Relaxed surfaces of Ta2As (P4/nmm)

Miller indices refer to the conventional cell with roughly a = 3.4 Å, c = 8.9 Å. A slab's termination, or an adsorbate's site, needn't be the most stable one. Unless it was free, the lattice is the bulk crystal's, which may come from another functional.

A (001) slab (4 As and 8 Ta atoms), relaxed in r2SCAN+rVV10:
12
Lattice="3.3879 0 0 0 3.3879 0 0 0 31.1362" pbc="T T F"
As 0.847 0.847 7.449
Ta 2.541 2.541 8.562
Ta 0.847 0.847 10.234
Ta 2.541 2.541 11.758
Ta 0.847 0.847 13.464
As 2.541 2.541 14.546
As 0.847 0.847 16.59
Ta 2.541 2.541 17.672
Ta 0.847 0.847 19.379
Ta 2.541 2.541 20.902
Ta 0.847 0.847 22.574
As 2.541 2.541 23.688
